Relaxed surfaces of Be3As2 (Ia-3)

Miller indices refer to the conventional cell with roughly a = 10.6 Å. A slab's termination, or an adsorbate's site, needn't be the most stable one. Unless it was free, the lattice is the bulk crystal's, which may come from another functional.

A (111) slab (64 As and 96 Be atoms), relaxed in r2SCAN+rVV10:
160
Lattice="14.9545 0 0 7.4772 12.951 0 0 0 24.662" pbc="T T F"
As 0 0 7.38
Be 11.191 2.122 7.44
Be 3.719 2.199 7.44
Be 14.962 2.155 7.446
Be 7.522 8.631 7.44
Be 9.34 11.867 7.446
Be 20.562 11.88 7.446
As 16.804 3.242 7.515
As 9.361 9.728 7.515
As 18.699 12.931 7.515
Be 7.349 2.127 7.573
As 9.287 3.128 7.61
As 5.543 3.344 7.61
Be 9.438 5.301 7.573
Be 5.644 5.523 7.573
As 18.605 6.412 7.585
As 7.602 6.479 7.61
As 11.205 6.584 7.585
As 15.053 12.906 7.585
As 3.709 0.019 7.737
As 13.084 3.203 7.737
Be 13.012 5.391 7.662
As 14.901 6.458 7.698
Be 18.734 8.573 7.662
As 5.639 9.729 7.737
As 16.866 9.676 7.698
As 13.097 9.768 7.698
Be 13.117 11.938 7.662
Be 16.754 7.521 8.458
Be 13.091 7.633 8.458
Be 15.019 10.749 8.458
Be 9.354 0.949 8.594
Be 13.002 1.013 8.6
Be 1.854 1.184 8.6
Be 3.622 4.376 8.594
Be 15.216 4.433 8.606
Be 9.456 7.626 8.594
Be 11.186 10.508 8.606
Be 7.576 10.753 8.6
Be 18.462 10.961 8.606
Be 5.634 3.252 9.925
Be 9.321 3.253 9.925
Be 7.476 6.446 9.925
Be 11.269 6.457 9.924
Be 18.682 6.531 9.924
Be 14.912 12.914 9.924
Be 14.924 6.51 10.031
Be 13.131 9.722 10.031
Be 16.809 9.669 10.031
Be 13.037 3.342 10.095
Be 20.497 9.619 10.095
Be 11.33 12.941 10.095
As 1.9 1.03 10.825
As 9.324 1.063 10.827
As 13.113 1.13 10.825
As 5.643 1.152 10.782
As 3.736 4.344 10.827
As 7.477 4.317 10.81
As 11.135 4.311 10.782
As 14.945 4.311 10.823
As 5.654 7.488 10.782
As 9.372 7.543 10.827
As 16.823 7.514 10.773
As 13.05 7.576 10.773
As 7.419 10.791 10.825
As 11.216 10.804 10.823
As 14.991 10.812 10.773
As 18.703 10.787 10.823
Be 11.188 2.128 11.549
Be 3.726 2.198 11.549
Be 15.002 2.159 11.5
Be 7.518 8.626 11.549
Be 9.323 11.831 11.5
Be 20.539 11.913 11.5
Be 7.549 2.196 11.635
Be 5.604 5.315 11.635
Be 9.278 5.44 11.635
Be 16.834 5.381 11.625
Be 11.198 8.633 11.625
Be 16.832 11.888 11.625
Be 5.6 1.063 13.037
Be 11.234 4.318 13.037
Be 13.153 7.511 13.027
Be 5.598 7.57 13.037
Be 16.828 7.635 13.027
Be 14.883 10.755 13.027
Be 14.914 4.325 13.113
Be 11.243 10.823 13.113
Be 18.706 10.753 13.113
Be 1.893 1.038 13.162
Be 13.109 1.12 13.162
Be 7.43 10.792 13.162
As 11.216 2.147 13.839
As 3.729 2.164 13.839
As 15.013 2.16 13.837
As 13.06 5.408 13.835
As 7.487 8.64 13.839
As 18.696 8.607 13.835
As 9.319 11.821 13.837
As 13.108 11.888 13.835
As 20.532 11.921 13.837
As 7.441 2.139 13.889
As 5.609 5.437 13.889
As 9.382 5.375 13.889
As 16.778 5.463 13.88
As 11.297 8.64 13.88
As 14.954 8.634 13.852
As 16.789 11.799 13.88
Be 11.102 0.01 14.567
Be 9.301 3.229 14.631
Be 1.935 3.332 14.567
Be 5.623 3.282 14.631
Be 7.508 6.44 14.631
Be 9.395 9.609 14.567
Be 7.52 0.037 14.738
Be 3.749 6.42 14.738
Be 11.163 6.494 14.738
Be 14.955 6.505 14.737
Be 13.111 9.698 14.737
Be 16.798 9.699 14.737
Be 3.97 1.99 16.056
Be 14.856 2.198 16.062
Be 11.246 2.443 16.056
Be 12.976 5.325 16.068
Be 7.216 8.518 16.056
Be 18.81 8.575 16.068
Be 20.578 11.767 16.062
Be 9.43 11.938 16.062
Be 13.078 12.002 16.068
Be 7.413 2.202 16.204
Be 9.341 5.318 16.204
Be 5.678 5.43 16.204
As 16.793 3.222 16.925
As 9.348 9.748 16.925
As 18.722 12.932 16.925
Be 9.314 1.013 17
As 9.335 3.183 16.964
As 5.566 3.275 16.964
Be 3.697 4.378 17
As 7.53 6.493 16.964
Be 9.42 7.56 17
As 3.733 0.02 17.147
As 7.378 0.045 17.077
As 13.071 3.223 17.147
As 11.226 6.367 17.077
As 3.827 6.539 17.077
As 14.83 6.472 17.052
Be 16.787 7.428 17.089
Be 12.994 7.65 17.089
As 16.889 9.607 17.052
As 5.628 9.709 17.147
As 13.144 9.823 17.052
Be 15.082 10.824 17.089
Be 1.87 1.071 17.216
Be 13.092 1.084 17.216
Be 14.91 4.32 17.222
Be 7.47 10.796 17.216
Be 11.241 10.829 17.222
Be 18.713 10.752 17.222
As 0 0 17.282

A (332) slab (80 As and 120 Be atoms), relaxed in r2SCAN+rVV10 with the first 80 atoms held:
200
Lattice="14.9545 0 0 0 17.5357 0 0 0 25.7542" pbc="T T F"
As 11.25 2.406 10.849
As 0 2.391 10.881
As 3.704 2.377 10.912
As 7.477 2.391 10.881
Be 0.07 6.786 10.891
Be 3.668 6.79 10.883
Be 11.286 15.528 10.879
Be 14.884 15.532 10.87
Be 5.56 12.301 11.449
As 1.835 16.753 11.413
Be 9.369 3.521 11.46
Be 13.09 3.544 11.501
Be 1.822 3.617 11.489
Be 1.874 12.338 11.514
Be 13.108 12.384 11.506
As 9.381 16.724 11.475
As 5.608 16.783 11.465
As 13.085 16.783 11.465
Be 7.504 0.377 11.945
Be 3.711 0.336 12.031
Be 11.173 0.456 12.01
Be 7.434 9.128 11.965
Be 11.259 9.109 12.006
Be 3.766 9.229 11.984
As 7.443 13.536 12.039
As 0.035 13.565 11.977
As 3.739 13.55 12.008
As 11.216 13.55 12.008
Be 0.043 0.437 12.051
Be 14.927 9.188 12.071
Be 5.656 5.948 12.527
Be 9.342 6.021 12.514
As 13.051 10.377 12.54
Be 9.324 14.716 12.51
Be 5.603 14.763 12.502
Be 13.063 6.044 12.555
As 1.869 10.318 12.551
As 5.642 10.347 12.603
As 9.347 10.318 12.551
Be 1.917 14.799 12.567
Be 3.809 2.775 13.133
Be 7.407 2.779 13.125
As 0 7.174 13.135
As 3.773 7.188 13.104
As 7.477 7.174 13.135
Be 7.547 11.569 13.145
Be 11.146 11.573 13.137
As 11.181 7.159 13.166
As 1.904 3.971 13.73
As 5.608 4.03 13.719
As 9.312 4 13.667
As 13.085 4.03 13.719
Be 1.892 8.303 13.715
Be 9.299 8.4 13.743
Be 13.038 17.084 13.703
Be 5.613 8.326 13.756
Be 9.351 17.12 13.768
Be 5.631 17.167 13.76
As 7.512 0.812 14.231
Be 0.027 5.159 14.199
Be 14.911 13.911 14.219
Be 11.243 14.011 14.239
As 3.739 0.797 14.262
As 11.216 0.797 14.262
As 14.92 0.782 14.293
Be 11.189 5.119 14.286
Be 3.696 5.238 14.264
Be 7.52 5.219 14.305
Be 3.782 13.891 14.26
Be 7.45 13.971 14.325
Be 1.847 1.963 14.764
Be 9.394 2.046 14.821
Be 13.081 2.01 14.756
Be 13.133 10.73 14.781
Be 1.865 10.804 14.769
Be 5.585 10.827 14.81
As 1.869 15.1 14.805
As 9.347 15.1 14.805
As 5.573 15.159 14.795
As 13.12 15.13 14.857
As 0.164 4.088 7.266
As 7.368 3.952 7.418
As 11.268 4.016 7.356
As 3.75 4.091 7.351
Be 1.877 2.762 7.492
Be 5.514 2.78 7.472
Be 13.202 3.041 7.484
As 9.319 0.744 7.802
As 1.837 0.648 7.929
As 13.055 0.883 7.891
Be 7.505 17.171 7.913
Be 11.224 17.283 7.946
As 5.619 0.705 8.047
Be 3.715 17.139 7.956
Be 14.837 17.203 8.079
Be 9.39 4.448 8.174
Be 1.843 4.923 8.241
Be 5.557 4.881 8.278
As 7.467 15.06 8.314
As 3.737 15.048 8.395
Be 5.598 14.007 8.467
Be 9.343 14.022 8.495
As 0.071 15.082 8.532
Be 11.136 2.143 8.61
As 11.182 15.164 8.571
Be 7.697 2.031 8.67
Be 13.11 14.118 8.713
As 9.367 11.93 8.929
Be 7.526 10.846 9.058
As 5.636 11.953 9.135
As 1.896 11.896 9.174
As 13.102 12.001 9.154
Be 9.341 16.472 9.25
Be 3.763 10.816 9.282
Be 1.863 16.217 9.265
Be 5.521 16.223 9.299
Be 14.916 4.298 9.54
Be 11.316 4.463 9.558
As 7.593 8.775 9.639
As 11.216 8.843 9.647
Be 9.435 7.63 9.709
Be 5.651 7.854 9.739
As 3.67 8.697 9.656
As 14.903 8.736 9.739
Be 0.061 13.101 9.718
Be 3.758 4.381 9.753
Be 7.441 4.413 9.755
Be 13.028 7.65 9.764
Be 7.581 13.118 9.83
Be 3.518 13.288 9.792
Be 11.194 12.891 9.871
Be 13.124 1.143 10.193
Be 1.854 1.232 10.181
As 9.369 5.495 10.207
Be 13.109 10.021 10.239
Be 5.568 1.294 10.332
As 1.877 5.544 10.339
As 13.158 5.54 10.306
As 5.621 5.693 10.284
Be 1.782 9.897 10.26
Be 9.467 10.064 10.347
Be 14.661 7.441 15.341
Be 11.382 7.487 15.367
As 3.731 11.948 15.434
As 7.503 11.908 15.426
As 0.03 11.985 15.447
As 11.255 11.974 15.394
Be 3.616 16.365 15.362
Be 0.025 16.399 15.512
Be 5.498 4.326 15.916
Be 1.843 4.321 16.013
Be 13.156 4.39 15.995
As 1.838 8.804 16.035
Be 7.596 9.76 15.962
Be 9.41 13.078 15.994
As 9.427 8.673 16.063
As 5.643 8.839 16.056
Be 3.742 9.854 16.075
Be 11.222 9.877 16.064
As 13.096 8.843 16.207
Be 14.936 9.95 16.152
Be 13.07 13.099 16.177
Be 1.795 13.265 16.16
Be 7.369 1.269 16.434
Be 3.762 1.47 16.411
Be 11.525 0.887 16.482
As 0.028 5.589 16.549
Be 9.328 6.537 16.508
Be 1.899 6.659 16.452
Be 5.516 6.72 16.505
Be 14.891 1.217 16.572
As 3.726 5.518 16.63
As 7.375 5.6 16.615
As 11.285 5.615 16.609
Be 11.185 3.488 16.972
Be 5.635 15.503 17.03
As 1.847 2.36 17.107
As 9.303 2.38 17.12
As 13.042 2.394 17.105
Be 9.388 15.546 17.053
Be 13.119 15.511 17.095
Be 7.447 3.534 17.213
As 5.583 2.478 17.312
Be 7.336 12.826 17.373
Be 3.723 12.678 17.507
Be 1.814 0.254 17.585
As 3.775 16.802 17.653
Be 9.342 0.304 17.757
Be 5.599 0.41 17.784
As 14.889 16.783 17.795
As 11.165 16.751 17.914
As 7.426 16.854 17.997
As 9.258 13.521 18.248
Be 0.1 14.613 18.218
As 13.129 13.561 18.322
Be 11.251 14.615 18.281
As 1.982 13.447 18.429
Be 3.704 14.758 18.366
Be 7.463 14.769 18.44
As 5.597 13.606 18.483

A (332) slab (80 As and 120 Be atoms), relaxed in r2SCAN+rVV10 with the first 80 atoms held:
200
Lattice="14.9545 0 0 0 17.5357 0 0 0 25.7836" pbc="T T F"
As 3.739 0.797 10.943
As 7.512 0.812 10.911
As 11.216 0.797 10.943
Be 0.027 5.159 10.88
Be 3.696 5.238 10.945
Be 3.782 13.891 10.941
Be 14.911 13.911 10.9
Be 11.243 14.011 10.919
As 14.92 0.782 10.974
Be 11.189 5.119 10.966
Be 7.52 5.219 10.986
Be 7.45 13.971 11.005
Be 1.847 1.963 11.445
Be 13.081 2.01 11.437
Be 1.865 10.804 11.449
Be 9.394 2.046 11.501
Be 13.133 10.73 11.462
Be 5.585 10.827 11.49
As 1.869 15.1 11.485
As 9.347 15.1 11.485
As 13.12 15.13 11.538
As 5.573 15.159 11.475
As 11.25 11.971 12.039
Be 11.286 7.557 12.068
Be 14.884 7.561 12.06
As 3.704 11.941 12.101
As 0 11.956 12.07
As 7.477 11.956 12.07
Be 0.07 16.351 12.08
Be 3.668 16.355 12.072
Be 5.56 4.33 12.638
As 1.835 8.783 12.602
Be 9.369 13.086 12.65
Be 1.874 4.367 12.703
Be 13.108 4.413 12.695
As 5.608 8.812 12.654
As 9.381 8.753 12.665
As 13.085 8.812 12.654
Be 13.09 13.109 12.691
Be 1.822 13.182 12.678
Be 7.504 9.942 13.134
Be 11.259 1.138 13.195
Be 7.434 1.157 13.154
Be 3.766 1.258 13.174
As 0.035 5.594 13.166
As 3.739 5.58 13.197
As 7.443 5.565 13.228
As 11.216 5.58 13.197
Be 3.711 9.901 13.22
Be 0.043 10.002 13.24
Be 11.173 10.021 13.199
Be 14.927 1.217 13.26
As 1.869 2.347 13.74
As 9.347 2.347 13.74
As 13.051 2.406 13.73
Be 9.324 6.746 13.699
Be 5.603 6.792 13.691
Be 5.656 15.513 13.716
Be 9.342 15.586 13.703
Be 13.063 15.609 13.744
As 5.642 2.377 13.792
Be 1.917 6.829 13.756
Be 7.547 3.598 14.335
Be 11.146 3.602 14.326
Be 3.809 12.34 14.322
Be 7.407 12.344 14.314
As 0 16.739 14.324
As 7.477 16.739 14.324
As 3.773 16.753 14.293
As 11.181 16.724 14.356
Be 1.892 0.332 14.904
Be 5.613 0.356 14.945
Be 9.299 0.429 14.932
Be 13.038 9.113 14.893
Be 5.631 9.196 14.949
As 1.904 13.536 14.919
As 5.608 13.594 14.909
As 9.312 13.565 14.857
As 13.085 13.594 14.909
Be 9.351 9.15 14.958
Be 13.061 1.206 7.307
As 11.351 2.471 7.305
Be 1.824 1.186 7.375
As 14.946 2.424 7.357
As 3.633 2.45 7.528
As 7.474 2.472 7.468
Be 5.616 1.424 7.629
As 1.878 16.663 7.879
Be 0.041 15.585 8.009
As 5.611 16.807 8.037
As 9.415 16.712 8.064
As 13.123 16.716 8.069
Be 9.42 2.936 8.229
Be 11.256 15.597 8.184
Be 7.56 0.412 8.435
Be 1.785 3.187 8.417
Be 13.098 3.181 8.371
Be 11.083 0.603 8.627
As 0.107 13.516 8.607
As 11.152 13.483 8.601
As 3.742 13.607 8.587
Be 3.699 0.311 8.68
Be 0.098 0.401 8.715
Be 1.959 12.386 8.725
Be 13.123 12.572 8.687
As 7.429 13.569 8.661
Be 5.564 12.49 8.776
As 9.317 10.35 8.995
Be 3.72 9.219 9.1
Be 7.487 9.248 9.083
Be 11.186 9.33 9.119
As 13.028 10.432 9.134
As 1.827 10.259 9.166
As 5.614 10.326 9.191
Be 9.29 14.733 9.2
Be 5.606 14.865 9.174
Be 14.848 9.272 9.278
Be 1.985 14.842 9.282
As 7.492 7.125 9.457
Be 9.341 6.037 9.596
Be 5.605 6.071 9.647
As 3.749 7.129 9.608
Be 7.33 2.679 9.672
As 0.103 7.132 9.717
As 11.163 7.209 9.725
Be 3.818 2.728 9.797
Be 13.119 6.286 9.858
Be 11.107 11.644 9.855
Be 7.731 11.722 9.861
As 9.355 3.991 10.264
Be 5.659 17.143 10.321
Be 9.312 17.099 10.339
As 1.891 4.002 10.422
As 5.602 4.03 10.417
As 13.089 4.105 10.363
Be 1.919 8.288 10.44
Be 9.287 8.541 10.442
Be 13.019 17.074 10.388
Be 5.509 8.357 10.469
Be 3.975 5.767 15.417
Be 14.862 5.986 15.372
Be 11.255 6.223 15.365
As 7.524 10.332 15.404
Be 7.432 6.028 15.511
As 3.764 10.346 15.515
As 11.197 10.295 15.454
As 14.918 10.34 15.487
Be 0.047 14.696 15.498
Be 11.208 14.696 15.575
Be 3.677 14.805 15.561
Be 7.517 14.792 15.595
Be 1.98 2.815 15.92
Be 5.608 2.882 15.944
Be 13.118 2.677 15.955
As 9.344 7.149 16.031
As 5.582 7.198 16.031
Be 3.704 8.243 16.011
Be 13.043 11.597 15.987
Be 9.377 11.657 16.015
As 1.843 7.117 16.085
Be 1.882 11.599 16.085
Be 0.001 8.283 16.204
As 13.093 7.223 16.263
Be 9.32 5.028 16.508
Be 14.699 17.012 16.525
Be 11.302 17.101 16.532
As 11.259 4.013 16.621
As 7.407 4.056 16.669
Be 1.87 5.052 16.729
Be 13.104 5.134 16.731
As 3.739 4.034 16.833
As 14.942 4.039 16.919
Be 7.591 1.931 17.116
As 1.867 0.843 17.192
As 5.67 0.91 17.228
Be 5.538 13.748 17.175
Be 13.141 14.048 17.215
As 9.41 0.771 17.256
Be 3.777 1.931 17.269
Be 11.237 1.905 17.265
Be 14.94 1.913 17.286
Be 1.879 13.859 17.345
As 13.094 0.846 17.379
Be 7.424 11.073 17.445
Be 11.191 11.005 17.483
Be 14.938 11.314 17.524
Be 3.846 11.354 17.56
Be 1.962 16.21 17.604
Be 9.317 16.178 17.724
Be 5.56 16.318 17.683
As 0.046 15.192 17.776
As 3.781 15.086 17.865
As 7.408 15.183 17.869
As 11.304 15.267 17.856
Be 11.041 13.167 18.173
As 12.971 11.986 18.309
As 9.331 11.76 18.375
As 1.881 11.881 18.352
As 5.727 11.86 18.522
Be 7.447 13.113 18.471

A (110) slab (32 As and 48 Be atoms), relaxed in r2SCAN+rVV10 with the first 40 atoms held:
80
Lattice="9.1577 0 0 -3.0526 8.634 0 0 0 27.083" pbc="T T F"
As 4.551 0.02 10.714
As 1.526 2.158 10.749
Be 3.804 2.224 10.722
Be 0.759 4.303 10.679
Be 6.856 6.419 10.706
As 4.579 6.475 10.749
Be 2.294 0.014 10.819
Be 8.407 2.093 10.776
As -1.498 4.297 10.783
Be 2.302 6.532 10.792
Be 5.347 1.011 12.596
Be 2.224 3.219 12.641
As 4.551 3.198 12.618
Be 6.819 3.29 12.623
As 1.554 5.376 12.584
Be 3.881 5.367 12.614
As -1.554 7.515 12.618
Be 5.347 7.608 12.571
As 7.603 1.099 12.653
Be -0.714 5.418 12.666
Be 2.302 0.009 14.417
Be -0.714 2.189 14.444
As 4.579 0 14.487
As 1.554 2.139 14.522
Be 3.881 2.169 14.515
As -1.526 4.317 14.487
Be 6.819 6.445 14.53
Be 2.224 6.465 14.46
As 4.551 6.495 14.453
Be 3.804 8.625 14.558
Be 6.819 3.216 16.309
Be 3.881 5.415 16.334
As -1.498 7.535 16.322
Be 0.759 1.026 16.404
As 7.66 1.119 16.357
Be 2.224 3.266 16.361
As 4.551 3.258 16.391
Be -0.714 5.344 16.352
As 1.554 5.436 16.357
Be 0.759 7.623 16.379
As 1.371 2.225 6.71
As 4.571 0.055 6.844
As 7.584 4.272 6.808
As 4.705 6.454 6.926
Be -0.678 2.267 7.267
Be 5.461 4.424 7.321
Be 3.407 1.79 7.363
Be 0.618 4.136 7.423
Be 6.833 6.253 7.446
Be 2.627 6.986 7.397
Be 0.849 1.198 8.706
Be 0.714 7.643 8.669
Be 5.361 0.927 8.777
As 4.493 3.159 8.786
As 1.572 5.532 8.809
As 7.639 1.101 8.92
Be 6.818 3.243 8.868
Be 3.84 5.355 8.87
As -1.558 7.642 8.9
Be 5.274 7.588 8.882
As 7.551 4.325 18.2
As 4.535 6.441 18.233
Be 6.835 6.541 18.202
Be 3.827 8.619 18.204
As 4.577 0.016 18.271
Be -0.773 2.229 18.289
As 1.501 2.233 18.294
Be 3.838 2.217 18.286
Be 5.303 4.28 18.446
Be 2.223 6.362 18.355
Be 0.722 0.734 19.636
Be 5.555 1.395 19.733
Be 2.472 3.697 19.733
Be -0.62 5.5 19.734
Be 0.614 7.408 19.832
Be 5.388 7.622 19.799
As 7.72 1.04 20.162
As 4.542 3.231 20.234
As -1.633 7.395 20.329
As 1.457 5.527 20.359
